Relaxed surfaces of MnFeGa2 (P4/mmm)

Miller indices refer to the conventional cell with roughly a = 3.8 Å, c = 3.7 Å. A slab's termination, or an adsorbate's site, needn't be the most stable one. Unless it was free, the lattice is the bulk crystal's, which may come from another functional.

A (111) slab (10 Fe, 20 Ga and 10 Mn atoms), relaxed in r2SCAN:
40
Lattice="5.3678 0 0 0 9.188 0 0 0 22.993" pbc="T T F"
Ga 1.349 2.294 6.919
Ga 4.019 2.294 6.919
Ga 1.335 6.888 6.919
Ga 4.033 6.888 6.919
Mn 2.684 4.562 7.137
Mn 0 9.155 7.137
Fe 0 4.548 7.232
Fe 2.684 9.142 7.232
Ga 1.339 0.751 9.293
Ga 4.029 0.751 9.293
Mn 0 3.02 9.34
Fe 2.684 3.005 9.332
Ga 1.345 5.345 9.293
Ga 4.023 5.345 9.293
Fe 0 7.599 9.332
Mn 2.684 7.614 9.34
Fe 0 1.458 11.496
Mn 2.684 1.458 11.496
Ga 1.342 3.755 11.496
Ga 4.026 3.755 11.496
Mn 0 6.052 11.496
Fe 2.684 6.052 11.496
Ga 1.342 8.349 11.496
Ga 4.026 8.349 11.496
Ga 1.339 2.165 13.7
Ga 4.029 2.165 13.7
Fe 0 4.505 13.661
Mn 2.684 4.49 13.653
Ga 1.345 6.759 13.7
Ga 4.023 6.759 13.7
Mn 0 9.084 13.653
Fe 2.684 9.099 13.661
Fe 2.684 2.962 15.761
Fe 0 7.556 15.761
Mn 0 2.948 15.856
Mn 2.684 7.542 15.856
Ga 1.349 0.622 16.074
Ga 4.019 0.622 16.074
Ga 1.335 5.216 16.074
Ga 4.033 5.216 16.074

A (100) slab (6 Fe, 12 Ga and 6 Mn atoms), relaxed in r2SCAN with the first 8 atoms held:
24
Lattice="3.7956 0 0 0 7.4569 0 0 0 23.769" pbc="T T F"
Fe 1.898 0 10.936
Ga 0 1.864 10.936
Fe 1.898 3.728 10.936
Ga 0 5.593 10.936
Mn 0 0 12.833
Ga 1.898 1.864 12.833
Mn 0 3.728 12.833
Ga 1.898 5.593 12.833
Ga 0 1.864 6.919
Ga 0 5.593 6.919
Fe 1.898 0 7.186
Fe 1.898 3.728 7.186
Mn 0 0 9.044
Ga 1.898 1.864 9.002
Mn 0 3.728 9.044
Ga 1.898 5.593 9.002
Fe 1.898 0 14.732
Fe 1.898 3.728 14.732
Ga 0 1.864 14.77
Ga 0 5.593 14.77
Mn 0 0 16.649
Mn 0 3.728 16.649
Ga 1.898 1.864 16.762
Ga 1.898 5.593 16.762

A (110) slab (8 Fe, 16 Ga and 8 Mn atoms), relaxed in r2SCAN:
32
Lattice="5.3678 0 0 0 7.4569 0 0 0 25.0156" pbc="T T F"
Mn 0 3.728 7.397
Fe 2.684 3.728 7.415
Ga 1.338 1.737 8.32
Ga 4.03 1.737 8.32
Ga 1.338 5.72 8.32
Ga 4.03 5.72 8.32
Fe 0 0 9.756
Mn 2.684 0 9.759
Mn 2.684 3.728 9.915
Fe 0 3.728 9.974
Ga 1.344 1.839 11.131
Ga 4.024 1.839 11.131
Ga 1.344 5.618 11.131
Ga 4.024 5.618 11.131
Mn 0 0 12.487
Fe 2.684 0 12.474
Mn 0 3.728 12.529
Fe 2.684 3.728 12.542
Ga 1.344 1.89 13.884
Ga 4.024 1.89 13.884
Ga 1.344 5.567 13.884
Ga 4.024 5.567 13.884
Fe 0 0 15.042
Mn 2.684 0 15.102
Fe 0 3.728 15.259
Mn 2.684 3.728 15.256
Ga 1.338 1.991 16.695
Ga 4.03 1.991 16.695
Ga 1.338 5.466 16.695
Ga 4.03 5.466 16.695
Mn 0 0 17.618
Fe 2.684 0 17.602

A (221) slab (20 Fe, 40 Ga and 20 Mn atoms, net moment 0.9 μB), relaxed in r2SCAN:
80
Lattice="5.3678 0 0 0 15.8504 0 0 0 26.9066" pbc="T T F"
Mn 0 15.62 7.288
Fe 2.684 15.59 7.311
Ga 1.329 13.419 7.559
Ga 4.039 13.419 7.559
Ga 1.371 5.646 7.775
Ga 3.997 5.646 7.775
Mn 0 3.489 8.435
Fe 2.684 3.513 8.48
Fe 0 11.385 8.535
Mn 2.684 11.386 8.491
Ga 1.344 9.209 8.806
Ga 4.024 9.209 8.806
Ga 1.356 1.319 8.869
Ga 4.011 1.319 8.869
Mn 0 7.063 9.56
Fe 2.684 7.074 9.595
Mn 2.684 14.886 9.697
Fe 0 14.881 9.766
Ga 1.335 4.844 10.315
Ga 4.033 4.844 10.315
Ga 1.339 12.723 10.311
Ga 4.029 12.723 10.311
Fe 0 2.559 10.927
Mn 2.684 2.591 10.91
Mn 0 10.52 10.975
Fe 2.684 10.496 10.968
Ga 1.344 0.394 11.529
Ga 4.024 0.394 11.529
Ga 1.342 8.318 11.484
Ga 4.026 8.318 11.484
Fe 0 6.127 12.179
Mn 2.684 6.12 12.207
Mn 0 14.023 12.247
Fe 2.684 14.032 12.218
Ga 1.341 3.89 12.805
Ga 4.027 3.89 12.805
Ga 1.341 11.814 12.855
Ga 4.026 11.814 12.855
Mn 0 1.69 13.453
Fe 2.684 1.69 13.453
Fe 0 9.615 13.453
Mn 2.684 9.615 13.453
Ga 1.341 7.417 14.051
Ga 4.026 7.417 14.051
Ga 1.341 15.341 14.102
Ga 4.027 15.341 14.102
Mn 0 5.208 14.66
Fe 2.684 5.199 14.688
Fe 0 13.104 14.728
Mn 2.684 13.111 14.7
Ga 1.344 2.987 15.378
Ga 4.024 2.987 15.378
Ga 1.342 10.913 15.423
Ga 4.026 10.913 15.423
Mn 0 8.711 15.931
Fe 2.684 8.735 15.938
Fe 0 0.822 15.98
Mn 2.684 0.789 15.996
Ga 1.339 6.508 16.596
Ga 4.029 6.508 16.596
Ga 1.335 14.386 16.592
Ga 4.033 14.386 16.592
Fe 0 4.35 17.14
Mn 2.684 4.345 17.21
Mn 0 12.168 17.346
Fe 2.684 12.157 17.312
Ga 1.356 2.062 18.038
Ga 4.011 2.062 18.038
Ga 1.344 10.022 18.101
Ga 4.024 10.022 18.101
Fe 0 7.846 18.372
Mn 2.684 7.845 18.415
Fe 2.684 15.717 18.426
Mn 0 15.742 18.472
Ga 1.371 13.585 19.131
Ga 3.997 13.585 19.131
Ga 1.329 5.812 19.348
Ga 4.039 5.812 19.348
Mn 0 3.611 19.619
Fe 2.684 3.641 19.595
